Relaxed structures: P63mc GaN(11-20) on Cmc21 Ca3Ti2O7(110)

2 cells of GaN(11-20) on 1 of Ca3Ti2O7(110), with [1-100] along [001]; the film is strained by −1.4% and −2.8% in the plane and +1.5% along its normal. The learned potential PET-MAD placed the film on the substrate, for up to three pairs of terminations. DFT then relaxed up to 6 Å on each side of the interface, with the rest of the substrate held and the rest of the film rigid, and the same atoms of each slab alone.

The interface (24 Ca, 48 Ga, 48 N, 56 O and 16 Ti atoms), relaxed in r2SCAN+rVV10:
192
Lattice="5.4357 0 0 0 10.0736 0 0 0 53.76" pbc="T T F"
O 0.667 6.785 7.089
Ca 4.968 8.643 7.596
O 2.7 8.671 7.557
O 2.763 5.071 8
Ti 2.197 6.961 8.001
O 0.708 3.107 8.139
Ca 5.047 5.185 8.364
Ti 2.204 3.514 9.008
O 4.127 7.168 9.205
Ca 5.004 1.819 9.621
O 1.423 7.282 9.641
O 5.378 9.631 9.583
O 2.663 1.769 9.667
Ca 2.334 9.5 9.851
O 4.097 4.009 10.103
O 1.399 4.239 10.482
Ti 5.169 7.887 10.585
Ca 2.708 6.074 11.139
O 5.124 6.192 11.521
Ti 5.159 4.228 11.614
O 3.681 8.54 11.579
O 5.384 2.287 11.819
Ca 2.317 2.562 12.007
O 0.963 8.607 12.016
Ca 5.029 0.264 12.771
O 3.668 4.311 12.782
O 2.615 0.53 13.001
O 0.95 4.424 13.188
Ti 2.49 8.676 13.186
O 2.432 6.715 13.337
Ca 5.433 6.824 13.728
Ti 2.49 4.958 14.22
O 4.092 8.699 14.366
Ca 5.029 3.321 14.723
O 1.375 8.811 14.769
O 5.333 1.073 14.953
O 2.615 3.212 15.058
O 4.092 5.548 15.242
Ca 2.311 0.964 15.288
O 1.375 5.66 15.645
Ti 5.208 9.401 15.791
Ca 2.715 7.535 16.283
O 5.15 7.644 16.674
Ti 5.208 5.682 16.825
O 3.668 9.935 16.822
O 5.333 3.755 17.009
Ca 2.311 4.021 17.24
O 0.95 10.048 17.229
Ca 5.029 1.711 17.973
O 3.668 5.758 17.984
O 2.615 1.977 18.203
Ti 2.49 0.05 18.388
O 0.95 5.871 18.39
O 2.432 8.162 18.539
Ca 5.433 8.271 18.93
Ti 2.49 6.405 19.422
O 4.092 0.072 19.568
Ca 5.029 4.768 19.925
O 1.375 0.184 19.971
O 5.333 2.52 20.155
O 2.615 4.659 20.26
O 4.092 6.995 20.444
Ca 2.311 2.412 20.49
O 1.375 7.107 20.847
Ti 5.208 0.774 20.993
Ca 2.715 8.982 21.485
O 5.15 9.091 21.876
O 3.668 1.308 22.024
Ti 5.208 7.13 22.027
O 5.333 5.202 22.212
Ca 2.316 5.459 22.44
O 0.934 1.412 22.46
O 3.606 7.245 23.054
Ca 4.991 3.088 23.223
O 2.628 3.386 23.366
Ti 2.419 1.492 23.643
O 0.904 7.389 23.553
O 2.442 9.617 23.756
Ca 5.391 9.736 24.14
Ti 2.517 7.867 24.512
O 4.036 1.543 24.968
Ca 5.085 6.126 24.973
O 2.566 5.945 25.084
O 1.339 1.645 25.179
Ca 2.219 3.788 25.54
O 5.302 3.882 25.492
O 4.132 8.275 25.493
O 1.385 8.427 26.058
Ti 4.919 2.389 26.493
Ca 2.68 0.32 26.669
O 5.233 0.434 27.235
O 5.129 6.39 27.206
Ca 2.783 6.653 27.164
Ti 5.238 8.454 27.23
O 3.294 2.797 27.276
O 3.536 8.534 27.919
N 0.398 2.932 28.597
Ga 2.252 3.459 28.845
N 2.207 5.364 28.919
Ga 0.447 6.087 28.923
N 2.22 0.556 29.014
Ga 0.426 1.052 28.979
N 0.596 8.049 29.002
Ga 2.307 8.801 29.281
Ga 5.011 3.542 30.337
N 4.95 0.43 30.541
N 3.175 2.984 30.475
N 4.966 5.466 30.469
Ga 3.117 6.007 30.492
Ga 3.147 1.084 30.56
Ga 5.007 8.584 30.572
N 3.215 7.932 30.675
N 0.433 2.963 32.033
Ga 0.443 1.039 32.129
Ga 2.274 3.553 32.1
N 2.264 5.464 32.138
Ga 0.434 6.047 32.111
N 2.268 0.432 32.166
N 0.46 7.975 32.163
Ga 2.281 8.578 32.222
N 4.993 0.439 33.738
N 3.155 2.957 33.723
Ga 4.997 3.537 33.7
N 4.996 5.458 33.728
Ga 3.164 6.049 33.74
Ga 3.164 1.038 33.753
N 3.177 7.97 33.788
Ga 4.991 8.585 33.753
N 2.278 0.431 35.349
Ga 0.444 1.024 35.349
N 2.278 5.468 35.349
Ga 0.444 6.061 35.349
N 0.436 2.95 35.35
Ga 2.268 3.542 35.35
N 0.436 7.987 35.35
Ga 2.268 8.579 35.35
N 4.996 0.431 36.964
Ga 3.162 1.024 36.964
N 3.153 2.95 36.965
Ga 4.986 3.542 36.965
N 4.996 5.468 36.964
Ga 3.162 6.061 36.964
N 3.153 7.987 36.965
Ga 4.986 8.579 36.965
N 2.278 0.431 38.579
Ga 0.444 1.024 38.579
N 0.436 2.95 38.58
Ga 2.268 3.542 38.58
N 2.278 5.468 38.579
Ga 0.444 6.061 38.579
N 0.436 7.987 38.58
Ga 2.268 8.579 38.58
N 4.996 0.431 40.194
Ga 3.162 1.024 40.194
N 3.153 2.95 40.195
Ga 4.986 3.542 40.195
N 4.996 5.468 40.194
Ga 3.162 6.061 40.194
N 3.153 7.987 40.195
Ga 4.986 8.579 40.195
N 2.278 0.431 41.808
Ga 0.444 1.024 41.809
N 0.436 2.95 41.809
Ga 2.268 3.542 41.809
N 2.278 5.468 41.808
Ga 0.444 6.061 41.809
N 0.436 7.987 41.809
Ga 2.268 8.579 41.809
N 5.004 0.44 43.427
Ga 3.169 1.032 43.4
N 3.144 2.959 43.428
Ga 4.979 3.551 43.4
N 5.004 5.476 43.427
Ga 3.169 6.069 43.4
N 3.144 7.996 43.428
Ga 4.979 8.588 43.4
N 2.281 0.435 45.033
N 0.432 2.954 45.031
N 2.281 5.472 45.033
N 0.432 7.99 45.031
Ga 0.462 1.032 45.072
Ga 2.251 3.549 45.073
Ga 0.462 6.069 45.072
Ga 2.251 8.586 45.073
Ga 3.344 1.157 46.439
Ga 4.808 3.675 46.439
Ga 3.344 6.194 46.439
Ga 4.808 8.711 46.439
N 5.034 0.437 46.677
N 3.116 2.958 46.677
N 5.034 5.474 46.677
N 3.116 7.995 46.677

The strained slab of P63mc GaN(11-20) alone (48 Ga and 48 N atoms), relaxed in r2SCAN+rVV10:
96
Lattice="5.4357 0 0 0 10.0736 0 0 0 32" pbc="T T F"
N 2.306 0.429 7.101
N 0.403 2.947 7.102
N 2.306 5.466 7.101
N 0.403 7.984 7.102
Ga 0.611 1.143 7.319
Ga 2.098 3.662 7.319
Ga 0.611 6.18 7.319
Ga 2.097 8.698 7.319
N 4.993 0.425 8.743
Ga 3.174 1.023 8.7
N 3.151 2.943 8.743
Ga 4.97 3.541 8.7
N 4.993 5.461 8.743
Ga 3.175 6.059 8.7
N 3.151 7.98 8.743
Ga 4.97 8.578 8.7
N 2.284 0.435 10.35
N 0.424 2.953 10.35
N 2.284 5.472 10.35
Ga 0.45 1.029 10.369
Ga 2.258 3.547 10.369
Ga 0.45 6.066 10.369
N 0.424 7.99 10.35
Ga 2.258 8.584 10.369
N 4.991 0.43 11.966
Ga 3.161 1.025 11.961
N 3.152 2.949 11.967
Ga 4.983 3.543 11.961
N 4.991 5.467 11.966
Ga 3.161 6.062 11.961
N 3.152 7.985 11.967
Ga 4.983 8.58 11.962
N 2.275 0.432 13.574
Ga 0.442 1.025 13.574
N 0.433 2.951 13.575
Ga 2.265 3.543 13.575
N 2.275 5.469 13.574
Ga 0.442 6.062 13.574
N 0.433 7.988 13.575
Ga 2.265 8.58 13.575
N 4.993 0.432 15.188
Ga 3.159 1.025 15.188
N 3.151 2.951 15.189
Ga 4.983 3.543 15.189
N 4.993 5.469 15.188
Ga 3.159 6.062 15.188
N 3.151 7.988 15.189
Ga 4.983 8.58 15.189
N 2.275 0.432 16.803
Ga 0.442 1.025 16.803
N 0.433 2.951 16.804
Ga 2.265 3.543 16.804
N 2.275 5.469 16.803
Ga 0.442 6.062 16.803
N 0.433 7.988 16.804
Ga 2.265 8.58 16.804
N 4.993 0.432 18.418
Ga 3.159 1.025 18.418
N 3.151 2.951 18.419
Ga 4.983 3.543 18.419
N 4.993 5.469 18.418
Ga 3.159 6.062 18.418
N 3.151 7.988 18.419
Ga 4.983 8.58 18.419
N 2.275 0.432 20.033
Ga 0.442 1.025 20.033
N 0.433 2.951 20.034
Ga 2.265 3.543 20.034
N 2.275 5.469 20.033
Ga 0.442 6.062 20.033
N 0.433 7.988 20.034
Ga 2.265 8.58 20.034
Ga 3.167 1.034 21.624
Ga 4.977 3.552 21.624
Ga 3.167 6.07 21.624
Ga 4.977 8.589 21.624
N 5.001 0.441 21.652
N 3.141 2.96 21.652
N 5.001 5.478 21.652
N 3.141 7.997 21.652
N 2.278 0.436 23.257
Ga 0.46 1.034 23.297
N 0.43 2.955 23.255
Ga 2.248 3.551 23.297
N 2.278 5.473 23.257
Ga 0.46 6.071 23.297
N 0.43 7.992 23.255
Ga 2.248 8.588 23.297
Ga 3.341 1.158 24.664
Ga 4.806 3.676 24.663
Ga 3.341 6.195 24.664
Ga 4.806 8.713 24.663
N 5.031 0.438 24.901
N 3.113 2.959 24.901
N 5.031 5.475 24.901
N 3.113 7.996 24.901
